Relaxed crystal structures

VAl2 (I41/amd), relaxed in r2SCAN:
{"group": "I4_1/amd", "origin": 2, "cell": {"a": 3.819, "c": 23.65}, "sites": [["V", "8e", 0, 0.25, 0.2983], ["Al", "8e", 0, 0.25, 0.1243], ["Al", "8e", 0, 0.25, 0.7875]]}

V7Al45 (C2/m), relaxed in r2SCAN:
{"group": "C2/m", "cell": {"a": 20.717, "b": 7.551, "c": 11.014, "beta": 107.02}, "sites": [["V", "2a", 0, 0, 0], ["V", "4i", 0.2511, 0, 0.2402], ["V", "8j", 0.0856, 0.3308, 0.4185], ["Al", "2d", 0, 0.5, 0.5], ["Al", "4i", 0.0823, 0, 0.4417], ["Al", "4i", 0.0894, 0, 0.8474], ["Al", "4i", 0.1288, 0, 0.1135], ["Al", "4i", 0.2246, 0, 0.9935], ["Al", "4i", 0.2925, 0, 0.5099], ["Al", "4i", 0.375, 0, 0.3627], ["Al", "4i", 0.385, 0, 0.7732], ["Al", "4i", 0.4787, 0, 0.2434], ["Al", "8j", 0.0361, 0.1865, 0.2054], ["Al", "8j", 0.0451, 0.1944, 0.623], ["Al", "8j", 0.0686, 0.3162, 0.9896], ["Al", "8j", 0.1646, 0.3064, 0.8548], ["Al", "8j", 0.1801, 0.1853, 0.3507], ["Al", "8j", 0.19, 0.1867, 0.6195], ["Al", "8j", 0.2056, 0.3135, 0.1321]]}

VAl8 (I4/mmm), relaxed in r2SCAN:
{"group": "I4/mmm", "cell": {"a": 8.575, "c": 3.837}, "sites": [["V", "2a", 0, 0, 0], ["Al", "8h", 0.3381, 0.3381, 0], ["Al", "8i", 0.3275, 0, 0]]}

V5Al4 (I4/mmm), relaxed in r2SCAN:
{"group": "I4/mmm", "cell": {"a": 8.705, "c": 3.373}, "sites": [["V", "2a", 0, 0, 0], ["V", "8h", 0.3288, 0.3288, 0], ["Al", "8i", 0.3223, 0, 0]]}

V5Al2 (C2/m), relaxed in r2SCAN:
{"group": "C2/m", "cell": {"a": 9.17, "b": 3.224, "c": 6.75, "beta": 97.73}, "sites": [["V", "2a", 0, 0, 0], ["V", "4i", 0.1469, 0, 0.4209], ["V", "4i", 0.3057, 0, 0.868], ["Al", "4i", 0.4182, 0, 0.284]]}

V11Al4 (P42/mnm), relaxed in r2SCAN:
{"group": "P4_2/mnm", "cell": {"a": 9.476, "c": 4.666}, "sites": [["V", "2a", 0, 0, 0], ["V", "4f", 0.3982, 0.3982, 0], ["V", "8i", 0.1204, 0.4688, 0], ["V", "8j", 0.1776, 0.1776, 0.2491], ["Al", "8i", 0.0666, 0.7383, 0]]}
